Relaxed structures: I41/amd Sn(101) on P213 PdGa(111)

4 cells of Sn(101) on 2 of PdGa(111), with [10-1] along [10-1]; the film is strained by +4.0% and +2.6% in the plane and −2.8% along its normal. The learned potential PET-MAD placed the film on the substrate, for up to three pairs of terminations. DFT then relaxed up to 6 Å on each side of the interface, with the rest of the substrate held and the rest of the film rigid, and the same atoms of each slab alone.

The interface (Ga40Pd40Sn40), relaxed in r2SCAN+rVV10:
120
Lattice="6.9147 0 0 0 11.9766 0 0 0 40.32" pbc="T T F"
Ga 4.647 0.549 7.393
Ga 1.616 1.705 7.388
Ga 4.129 3.752 7.395
Ga 1.19 6.537 7.393
Ga 5.074 7.693 7.388
Ga 0.672 9.74 7.395
Pd 6.187 2.421 8.088
Pd 1.737 4.152 8.087
Pd 5.921 5.421 8.086
Pd 2.73 8.409 8.088
Pd 5.195 10.14 8.087
Pd 2.464 11.41 8.086
Ga 0.006 0.005 8.885
Ga 3.463 5.993 8.885
Pd 3.463 1.998 9.329
Pd 0.005 7.987 9.329
Ga 1.074 2.639 10.068
Ga 5.21 3.743 10.073
Ga 0.635 5.597 10.072
Ga 4.531 8.628 10.068
Ga 1.752 9.731 10.073
Ga 4.092 11.585 10.072
Pd 1.708 0.178 10.905
Pd 5.911 1.391 10.905
Pd 2.757 4.426 10.904
Pd 5.165 6.166 10.905
Pd 2.454 7.38 10.905
Pd 6.215 10.415 10.904
Ga 3.458 1.998 11.818
Ga 0.001 7.986 11.818
Pd 0.003 3.991 12.084
Pd 3.46 9.979 12.084
Ga 0.643 1.625 12.861
Ga 4.543 4.619 12.861
Ga 1.729 5.732 12.861
Ga 4.1 7.613 12.861
Ga 1.086 10.607 12.861
Ga 5.186 11.721 12.861
Pd 2.713 0.43 13.706
Pd 5.186 2.135 13.706
Pd 2.473 3.424 13.706
Pd 6.17 6.418 13.706
Pd 1.729 8.123 13.706
Pd 5.93 9.412 13.706
Ga 0 3.992 14.634
Ga 3.457 9.98 14.634
Pd 0 0 14.922
Pd 3.457 5.988 14.922
Ga 4.539 0.618 15.672
Ga 1.72 1.75 15.663
Ga 4.123 3.625 15.66
Ga 1.088 6.611 15.683
Ga 5.188 7.735 15.673
Ga 0.66 9.604 15.667
Pd 6.188 2.429 16.532
Pd 1.748 4.148 16.533
Pd 5.929 5.418 16.547
Pd 2.733 8.412 16.535
Pd 5.198 10.131 16.535
Pd 2.456 11.406 16.535
Ga 6.906 0.01 17.435
Ga 3.5 6 17.451
Pd 3.448 2 17.659
Pd 6.905 7.974 17.708
Ga 1.087 2.604 18.494
Ga 5.176 3.75 18.498
Ga 0.679 5.63 18.499
Ga 4.549 8.592 18.502
Ga 1.681 9.729 18.488
Ga 4.107 11.627 18.48
Pd 2.742 4.429 19.33
Pd 2.486 7.407 19.348
Pd 1.686 0.137 19.35
Pd 5.916 1.43 19.358
Pd 5.219 6.131 19.405
Pd 6.164 10.428 19.353
Ga 3.457 1.935 20.16
Ga 6.908 7.981 20.241
Pd 0.051 4.007 20.433
Pd 3.44 10.008 20.389
Sn 3.534 5.968 21.502
Sn 6.825 0.029 21.554
Sn 2.133 3.462 22.041
Sn 2.105 8.449 22.034
Sn 5.475 2.609 22.079
Sn 5.418 9.499 22.083
Sn 2.817 11.934 22.085
Sn 6.562 5.925 22.23
Sn 4.587 5.887 24.61
Sn 4.54 11.853 24.694
Sn 1.139 2.885 24.769
Sn 1.123 8.845 24.774
Sn 5.058 2.897 25.046
Sn 5.076 8.83 25.027
Sn 1.553 11.845 25.111
Sn 1.646 5.871 25.239
Sn 2.798 2.884 27.31
Sn 6.256 5.878 27.31
Sn 2.798 8.872 27.31
Sn 6.256 11.867 27.31
Sn 6.678 2.883 27.949
Sn 3.22 5.877 27.949
Sn 6.678 8.871 27.949
Sn 3.22 11.865 27.949
Sn 4.498 2.889 30.157
Sn 1.04 5.883 30.157
Sn 4.498 8.877 30.157
Sn 1.04 11.871 30.157
Sn 1.383 2.89 30.598
Sn 4.841 5.884 30.598
Sn 1.383 8.878 30.598
Sn 4.841 11.872 30.598
Sn 6.12 2.892 32.781
Sn 2.663 5.887 32.781
Sn 6.12 8.881 32.781
Sn 2.663 11.875 32.781
Sn 3.163 2.894 33.091
Sn 6.62 5.888 33.091
Sn 3.163 8.882 33.091
Sn 6.62 11.876 33.091

The strained slab of I41/amd Sn(101) alone (Sn40), relaxed in r2SCAN+rVV10:
40
Lattice="6.9147 0 0 0 11.9766 0 0 0 24" pbc="T T F"
Sn 6.341 2.891 6.476
Sn 2.883 5.885 6.476
Sn 6.34 8.88 6.476
Sn 2.884 11.874 6.476
Sn 3.368 2.891 6.697
Sn 6.825 5.885 6.698
Sn 3.368 8.879 6.697
Sn 6.826 11.873 6.697
Sn 1.274 2.886 8.999
Sn 4.731 5.88 8.999
Sn 1.273 8.875 9
Sn 4.731 11.869 8.999
Sn 5.061 2.886 9.392
Sn 1.604 5.88 9.392
Sn 5.061 8.874 9.392
Sn 1.604 11.869 9.392
Sn 2.898 2.876 11.677
Sn 6.355 5.87 11.677
Sn 2.898 8.865 11.677
Sn 6.355 11.859 11.677
Sn 6.778 2.875 12.316
Sn 3.32 5.869 12.316
Sn 6.778 8.863 12.316
Sn 3.32 11.857 12.316
Sn 4.597 2.881 14.523
Sn 1.14 5.875 14.523
Sn 4.597 8.869 14.523
Sn 1.14 11.863 14.523
Sn 1.483 2.882 14.965
Sn 4.94 5.876 14.965
Sn 1.483 8.87 14.965
Sn 4.94 11.864 14.965
Sn 6.22 2.885 17.148
Sn 2.762 5.879 17.148
Sn 6.22 8.873 17.148
Sn 2.762 11.867 17.148
Sn 3.262 2.886 17.457
Sn 6.72 5.88 17.457
Sn 3.262 8.874 17.457
Sn 6.72 11.868 17.457

The interface (Ga40Pd40Sn40), relaxed in r2SCAN+rVV10:
120
Lattice="6.9147 0 0 0 11.9766 0 0 0 40.32" pbc="T T F"
Ga 0.003 0.005 7.098
Ga 3.46 5.993 7.098
Pd 3.46 1.996 7.732
Pd 0.003 7.985 7.732
Ga 1.125 2.624 8.31
Ga 5.168 3.712 8.304
Ga 0.629 5.651 8.314
Ga 4.582 8.612 8.31
Ga 1.711 9.7 8.304
Ga 4.087 11.639 8.314
Pd 1.714 0.127 9.126
Pd 5.955 1.43 9.125
Pd 2.709 4.447 9.125
Pd 5.172 6.115 9.126
Pd 2.497 7.418 9.125
Pd 6.166 10.435 9.125
Ga 3.459 1.999 10.142
Ga 0.002 7.987 10.142
Pd 0.004 3.993 10.357
Pd 3.461 9.981 10.357
Ga 0.645 1.604 11.1
Ga 4.525 4.626 11.096
Ga 1.744 5.748 11.101
Ga 4.102 7.592 11.1
Ga 1.068 10.614 11.096
Ga 5.201 11.736 11.101
Pd 2.737 0.408 11.985
Pd 5.195 2.171 11.985
Pd 2.439 3.418 11.983
Pd 6.195 6.396 11.985
Pd 1.738 8.159 11.985
Pd 5.897 9.406 11.983
Ga 0 3.992 12.877
Ga 3.457 9.98 12.877
Pd 0 0 13.165
Pd 3.457 5.988 13.165
Ga 4.543 0.627 13.927
Ga 1.729 1.74 13.927
Ga 4.1 3.621 13.927
Ga 1.086 6.615 13.927
Ga 5.186 7.729 13.927
Ga 0.643 9.609 13.927
Pd 6.17 2.426 14.772
Pd 1.729 4.131 14.772
Pd 5.93 5.42 14.772
Pd 2.713 8.414 14.772
Pd 5.186 10.119 14.772
Pd 2.473 11.408 14.772
Ga 3.457 6.006 15.699
Ga 0.009 11.971 15.698
Pd 3.446 1.991 15.964
Pd 6.902 7.988 15.967
Ga 1.076 2.627 16.718
Ga 5.188 3.744 16.713
Ga 0.655 5.62 16.737
Ga 1.735 9.712 16.746
Ga 4.107 11.593 16.737
Ga 4.529 8.631 16.753
Pd 1.744 0.125 17.59
Pd 5.908 1.427 17.578
Pd 2.724 4.418 17.586
Pd 5.201 6.151 17.577
Pd 2.46 7.411 17.624
Pd 6.191 10.416 17.611
Ga 3.477 1.988 18.49
Ga 6.889 7.976 18.496
Pd 0.045 3.997 18.797
Pd 3.449 9.979 18.816
Ga 0.723 1.687 19.397
Ga 4.593 4.507 19.39
Ga 1.736 5.717 19.565
Ga 4.115 7.653 19.579
Ga 1.089 10.571 19.573
Ga 5.147 11.723 19.552
Pd 2.639 0.459 20.426
Pd 5.282 2.089 20.391
Pd 6.097 6.316 20.382
Pd 1.709 8.085 20.387
Pd 5.935 9.429 20.426
Pd 2.594 3.458 20.477
Sn 3.427 10.176 21.699
Sn 0.37 4.289 21.955
Sn 0.426 1.26 22.188
Sn 4.197 4.915 22.222
Sn 6.787 7.782 22.436
Sn 3.626 1.78 22.509
Sn 2.862 7.474 22.838
Sn 6.254 10.666 22.889
Sn 1.446 4.624 24.918
Sn 5.058 7.584 25.007
Sn 1.614 10.619 24.961
Sn 5.109 1.675 25.159
Sn 1.182 1.635 25.258
Sn 4.433 4.609 25.338
Sn 1.237 7.628 25.447
Sn 4.594 10.635 25.381
Sn 3.354 1.63 27.611
Sn 6.811 4.624 27.611
Sn 3.354 7.618 27.611
Sn 6.811 10.612 27.611
Sn 6.389 1.628 28.25
Sn 2.932 4.622 28.25
Sn 6.389 7.617 28.25
Sn 2.932 10.611 28.25
Sn 1.654 1.634 30.457
Sn 5.112 4.628 30.457
Sn 1.654 7.622 30.457
Sn 5.112 10.616 30.457
Sn 4.769 1.635 30.899
Sn 1.312 4.629 30.899
Sn 4.769 7.623 30.899
Sn 1.312 10.618 30.899
Sn 0.032 1.638 33.082
Sn 3.49 4.632 33.082
Sn 0.032 7.626 33.082
Sn 3.49 10.62 33.082
Sn 2.99 1.639 33.391
Sn 6.447 4.633 33.391
Sn 2.99 7.627 33.391
Sn 6.447 10.621 33.391

The interface (Ga40Pd40Sn40), relaxed in r2SCAN+rVV10:
120
Lattice="6.9147 0 0 0 11.9766 0 0 0 40.32" pbc="T T F"
Pd 3.46 1.997 7.159
Pd 0.003 7.985 7.159
Ga 1.12 2.552 7.778
Ga 5.109 3.752 7.77
Ga 0.696 5.682 7.776
Ga 4.577 8.54 7.778
Ga 1.651 9.741 7.77
Ga 4.153 11.67 7.776
Pd 1.733 0.143 8.596
Pd 5.932 1.431 8.595
Pd 2.716 4.426 8.596
Pd 5.19 6.131 8.596
Pd 2.475 7.419 8.595
Pd 6.174 10.415 8.596
Ga 3.461 1.998 9.576
Ga 0.003 7.986 9.576
Pd 0.003 3.992 9.783
Pd 3.461 9.98 9.783
Ga 0.639 1.605 10.541
Ga 4.53 4.631 10.538
Ga 1.745 5.74 10.543
Ga 4.096 7.593 10.541
Ga 1.073 10.619 10.538
Ga 5.202 11.729 10.543
Pd 2.739 0.414 11.43
Pd 5.19 2.169 11.431
Pd 2.445 3.412 11.429
Pd 6.196 6.402 11.43
Pd 1.733 8.157 11.431
Pd 5.903 9.401 11.429
Ga 0 3.992 12.318
Ga 3.457 9.98 12.318
Pd 0 0 12.605
Pd 3.457 5.988 12.605
Ga 4.543 0.627 13.368
Ga 1.729 1.74 13.368
Ga 4.1 3.621 13.368
Ga 1.086 6.615 13.368
Ga 5.186 7.729 13.368
Ga 0.643 9.609 13.368
Pd 6.17 2.426 14.213
Pd 1.729 4.131 14.213
Pd 5.93 5.42 14.213
Pd 2.713 8.414 14.213
Pd 5.186 10.119 14.213
Pd 2.473 11.408 14.213
Ga 0 0 15.141
Ga 3.457 5.988 15.141
Pd 3.446 2.001 15.429
Pd 6.91 7.987 15.425
Ga 0.674 5.62 16.144
Ga 4.544 8.603 16.15
Ga 1.715 9.741 16.147
Ga 4.12 11.612 16.147
Ga 1.074 2.627 16.166
Ga 5.17 3.748 16.157
Pd 1.735 0.169 17.043
Pd 2.466 7.42 17.036
Pd 5.904 1.423 17.057
Pd 2.745 4.429 17.059
Pd 5.212 6.137 17.057
Pd 6.185 10.41 17.076
Ga 3.436 2.016 17.97
Ga 6.903 8.01 17.964
Pd 3.469 9.988 18.15
Pd 6.905 3.998 18.152
Ga 4.17 7.644 18.917
Ga 1.116 10.56 18.918
Ga 0.643 1.668 18.976
Ga 4.583 4.622 19.034
Ga 1.647 5.77 18.963
Ga 5.078 11.755 18.97
Pd 1.812 8.136 19.782
Pd 2.61 0.458 19.925
Pd 5.162 2.122 19.885
Pd 2.471 3.527 19.857
Pd 6.155 6.473 19.927
Pd 5.973 9.493 19.993
Ga 0.027 3.926 20.663
Ga 3.428 10.022 20.677
Sn 6.868 11.823 21.381
Sn 4.518 7.843 21.942
Sn 3.239 2.195 22.024
Sn 2.809 5.289 22.011
Sn 0.709 8.766 22.092
Sn 6.811 5.777 22.611
Sn 6.09 2.333 22.727
Sn 2.605 11.396 22.811
Sn 4.532 5.25 24.637
Sn 1.409 2.386 24.831
Sn 4.848 11.3 24.856
Sn 1.478 8.357 25.028
Sn 4.423 8.297 25.136
Sn 0.875 11.373 25.387
Sn 4.403 2.31 25.463
Sn 0.874 5.349 25.502
Sn 6.622 2.351 27.513
Sn 3.165 5.345 27.513
Sn 6.622 8.339 27.513
Sn 3.165 11.333 27.513
Sn 2.743 2.35 28.152
Sn 6.2 5.344 28.152
Sn 2.743 8.338 28.152
Sn 6.2 11.332 28.152
Sn 4.923 2.355 30.359
Sn 1.466 5.349 30.359
Sn 4.923 8.344 30.359
Sn 1.466 11.338 30.359
Sn 1.123 2.356 30.801
Sn 4.58 5.351 30.801
Sn 1.123 8.345 30.801
Sn 4.58 11.339 30.801
Sn 3.301 2.359 32.983
Sn 6.758 5.353 32.983
Sn 3.301 8.347 32.983
Sn 6.758 11.342 32.983
Sn 6.258 2.36 33.293
Sn 2.801 5.354 33.293
Sn 6.258 8.349 33.293
Sn 2.801 11.343 33.293
